Relaxed point defects in PdAuTi6 (Pm-3)

Each is one defect in a periodic cell, named by the atoms that it adds and removes. Nearby atoms may have rearranged, and its site needn't be the most stable one. Unless it was free, the lattice is the bulk crystal's, which may come from another functional.

One Ti vacancy (Au8Pd8Ti47), relaxed in PBEsol:
63
Lattice="10.0379 0 0 0 10.0379 0 0 0 10.0379" pbc="T T T"
Pd 4.998 0 0.027
Ti 7.543 1.233 0.038
Pd 5.017 5.019 0.011
Ti 7.543 8.805 0.038
Ti 0.004 2.556 1.226
Ti 0.004 7.482 1.226
Ti 5.003 2.454 1.26
Ti 5.003 7.584 1.26
Ti 3.486 0 2.509
Ti 6.271 0 2.509
Ti 9.115 0 2.509
Au 2.467 2.512 2.509
Au 7.55 2.484 2.509
Ti 1.215 5.019 2.509
Ti 3.772 5.019 2.509
Ti 6.261 5.019 2.509
Ti 8.773 5.019 2.509
Au 2.467 7.526 2.509
Au 7.55 7.554 2.509
Ti 5.003 2.454 3.759
Ti 0.004 2.556 3.793
Ti 0.004 7.482 3.793
Ti 5.003 7.584 3.759
Pd 0.031 0 5.035
Pd 4.998 0 4.992
Ti 7.543 1.233 4.981
Ti 2.511 3.774 5.024
Ti 7.518 3.764 5.023
Pd 5.017 5.019 5.008
Pd 10.028 5.019 5.027
Ti 2.511 6.264 5.024
Ti 7.518 6.274 5.023
Ti 7.543 8.805 4.981
Ti 2.502 1.26 5.053
Ti 2.502 8.778 5.053
Ti 0.002 2.522 6.268
Ti 5.026 2.512 6.256
Ti 0.002 7.516 6.268
Ti 5.026 7.526 6.256
Ti 1.286 0 7.528
Ti 3.785 0 7.528
Ti 6.271 0 7.528
Ti 8.814 0 7.528
Au 2.52 2.519 7.528
Au 7.531 2.498 7.528
Ti 1.249 5.019 7.528
Ti 3.78 5.019 7.528
Ti 6.265 5.019 7.528
Ti 8.788 5.019 7.528
Au 2.52 7.519 7.528
Au 7.531 7.54 7.528
Ti 0.002 2.522 8.789
Ti 5.026 2.512 8.801
Ti 0.002 7.516 8.789
Ti 5.026 7.526 8.801
Pd 0.031 0 10.022
Ti 2.502 1.26 10.004
Ti 2.511 3.774 10.033
Ti 7.518 3.764 10.034
Pd 10.028 5.019 10.03
Ti 2.511 6.264 10.033
Ti 7.518 6.274 10.034
Ti 2.502 8.778 10.004

One Pd vacancy (Au8Pd7Ti48), relaxed in PBEsol:
63
Lattice="10.0379 0 0 0 10.0379 0 0 0 10.0379" pbc="T T T"
Pd 5.019 0 0
Ti 2.558 1.246 0
Ti 7.48 1.246 0
Ti 2.516 3.761 0
Ti 7.521 3.761 0
Pd 0 5.019 0
Pd 5.019 5.019 0
Ti 2.516 6.277 0
Ti 7.521 6.277 0
Ti 2.558 8.792 0
Ti 7.48 8.792 0
Ti 5.019 2.506 1.248
Ti 0 2.558 1.246
Ti 0 7.48 1.246
Ti 5.019 7.532 1.248
Ti 3.761 0 2.516
Ti 6.277 0 2.516
Au 2.505 2.505 2.505
Au 7.533 2.505 2.505
Ti 1.248 5.019 2.506
Ti 3.771 5.019 2.51
Ti 6.267 5.019 2.51
Ti 8.79 5.019 2.506
Au 2.505 7.533 2.505
Au 7.533 7.533 2.505
Ti 1.246 0 2.558
Ti 8.792 0 2.558
Ti 0 2.516 3.761
Ti 5.019 2.51 3.771
Ti 0 7.521 3.761
Ti 5.019 7.528 3.771
Pd 0 0 5.019
Pd 5.019 0 5.019
Ti 2.506 1.248 5.019
Ti 7.532 1.248 5.019
Ti 2.51 3.771 5.019
Ti 7.528 3.771 5.019
Pd 0 5.019 5.019
Pd 5.019 5.019 5.019
Ti 2.51 6.267 5.019
Ti 7.528 6.267 5.019
Ti 2.506 8.79 5.019
Ti 7.532 8.79 5.019
Ti 0 2.516 6.277
Ti 5.019 2.51 6.267
Ti 0 7.521 6.277
Ti 5.019 7.528 6.267
Ti 1.246 0 7.48
Ti 3.761 0 7.521
Ti 6.277 0 7.521
Ti 8.792 0 7.48
Au 2.505 2.505 7.533
Au 7.533 2.505 7.533
Ti 1.248 5.019 7.532
Ti 3.771 5.019 7.528
Ti 6.267 5.019 7.528
Ti 8.79 5.019 7.532
Au 2.505 7.533 7.533
Au 7.533 7.533 7.533
Ti 5.019 2.506 8.79
Ti 0 2.558 8.792
Ti 0 7.48 8.792
Ti 5.019 7.532 8.79

One Au vacancy (Au7Pd8Ti48), relaxed in PBEsol:
63
Lattice="10.0379 0 0 0 10.0379 0 0 0 10.0379" pbc="T T T"
Pd 0.006 0.006 0.006
Pd 5.013 0.006 0.006
Ti 7.528 1.249 0.006
Ti 7.528 3.77 0.006
Pd 0.006 5.013 0.006
Pd 5.013 5.013 0.006
Ti 2.509 6.25 0
Ti 7.528 6.259 0.002
Ti 2.509 8.807 0
Ti 7.528 8.797 0.002
Ti 0.006 7.528 1.249
Ti 5.013 7.528 1.249
Ti 5.035 2.509 1.25
Ti 10.022 2.509 1.25
Ti 6.25 0 2.509
Ti 8.807 0 2.509
Au 7.528 2.509 2.509
Ti 1.25 5.035 2.509
Ti 3.769 5.035 2.509
Ti 6.25 5.019 2.509
Ti 8.807 5.019 2.509
Au 2.509 7.528 2.509
Au 7.528 7.528 2.509
Ti 1.25 10.022 2.509
Ti 3.769 10.022 2.509
Ti 5.035 2.509 3.769
Ti 10.022 2.509 3.769
Ti 0.006 7.528 3.77
Ti 5.013 7.528 3.77
Pd 0.006 0.006 5.013
Pd 5.013 0.006 5.013
Ti 7.528 1.249 5.013
Ti 2.509 1.25 5.035
Ti 2.509 3.769 5.035
Ti 7.528 3.77 5.013
Pd 0.006 5.013 5.013
Pd 5.013 5.013 5.013
Ti 2.509 6.25 5.019
Ti 7.528 6.259 5.017
Ti 2.509 8.807 5.019
Ti 7.528 8.797 5.017
Ti 0 2.509 6.25
Ti 5.019 2.509 6.25
Ti 0.002 7.528 6.259
Ti 5.017 7.528 6.259
Ti 1.249 0.006 7.528
Ti 3.77 0.006 7.528
Ti 6.259 0.002 7.528
Ti 8.797 0.002 7.528
Au 2.509 2.509 7.528
Au 7.528 2.509 7.528
Ti 1.249 5.013 7.528
Ti 3.77 5.013 7.528
Ti 6.259 5.017 7.528
Ti 8.797 5.017 7.528
Au 2.509 7.528 7.528
Au 7.528 7.528 7.528
Ti 0 2.509 8.807
Ti 5.019 2.509 8.807
Ti 0.002 7.528 8.797
Ti 5.017 7.528 8.797
Ti 2.509 1.25 10.022
Ti 2.509 3.769 10.022
